Relaxed surfaces of LaVO4 (I41/amd)

Miller indices refer to the conventional cell with roughly a = 7.5 Å, c = 6.5 Å. A slab's termination, or an adsorbate's site, needn't be the most stable one. Unless it was free, the lattice is the bulk crystal's, which may come from another functional.

A (100) slab (6 La, 24 O and 6 V atoms), relaxed in r2SCAN:
36
Lattice="6.5432 0 0 0 7.4678 0 0 0 25.7503" pbc="T T F"
O 0.278 1.867 7.899
O 6.265 5.601 7.899
O 4.578 0.546 9.058
V 5.699 1.867 9.12
O 4.578 3.188 9.058
O 1.965 4.279 9.058
V 0.844 5.601 9.12
O 1.965 6.922 9.058
La 2.379 1.867 9.198
La 4.164 5.601 9.198
O 0.231 1.867 10.487
O 6.312 5.601 10.487
O 2.977 1.867 11.55
O 3.566 5.601 11.55
O 5.148 0.545 12.875
La 0.785 1.867 12.875
V 4.067 1.867 12.875
O 5.148 3.189 12.875
O 1.395 4.279 12.875
V 2.477 5.601 12.875
La 5.758 5.601 12.875
O 1.395 6.923 12.875
O 2.977 1.867 14.2
O 3.566 5.601 14.2
O 0.231 1.867 15.263
O 6.312 5.601 15.263
La 2.379 1.867 16.552
V 5.699 1.867 16.63
V 0.844 5.601 16.63
La 4.164 5.601 16.552
O 4.578 0.546 16.692
O 4.578 3.188 16.692
O 1.965 4.279 16.692
O 1.965 6.922 16.692
O 0.278 1.867 17.851
O 6.265 5.601 17.851

A (310) slab (10 La, 40 O and 10 V atoms), relaxed in r2SCAN:
60
Lattice="6.5432 0 0 -3.2716 11.8077 0 0 0 28.7737" pbc="T T F"
O 2.83 10.919 7.889
O 1.939 0.507 8.605
V -2.515 11.197 9.043
O 3.483 7.265 9.097
La 0.76 11.144 9.173
O -1.423 9.869 9.42
O 1.235 8.899 9.78
O 2.997 3.695 10.243
La -0.948 7.685 10.332
V 2.379 7.667 10.259
O 2.955 11.676 10.349
O 1.273 6.388 10.617
O -1.315 5.338 10.899
O 3.53 0.138 11.368
V 4.118 4.108 11.396
La 0.892 4.147 11.466
O 3.455 8.086 11.553
O 5.253 2.848 11.764
O 1.384 1.843 12.216
V 2.447 0.576 12.63
La 5.725 0.602 12.595
O -0.322 8.439 12.558
O 3.047 4.564 12.683
O -1.922 11.142 13.059
O 1.85 10.105 13.397
O 0.308 4.898 13.694
V 0.775 8.851 13.815
La 4.037 8.867 13.82
O 3.538 1.003 13.869
O 1.865 7.6 14.229
O 4.678 6.569 14.544
O -0.267 1.358 14.905
V -0.775 5.319 14.959
La 2.507 5.302 14.954
O -0.308 9.272 15.08
O 4.693 4.065 15.377
O 1.922 3.027 15.715
V 0.824 1.785 16.144
O 3.497 9.605 16.091
La 4.09 1.76 16.178
O 0.322 5.73 16.216
O 1.888 0.518 16.557
O 1.29 11.321 17.01
O 3.088 6.083 17.221
La -0.892 10.022 17.308
O -0.258 2.223 17.405
V 2.425 10.062 17.377
O 1.315 8.832 17.875
O -1.273 7.781 18.157
O 3.588 2.493 18.425
La 0.948 6.484 18.442
V 4.165 6.502 18.515
O 3.546 10.474 18.53
O -1.235 5.271 18.993
O 1.423 4.3 19.353
La -0.76 3.025 19.601
V 2.515 2.972 19.73
O 3.06 6.904 19.677
O 1.333 1.855 20.169
O 3.713 3.25 20.884
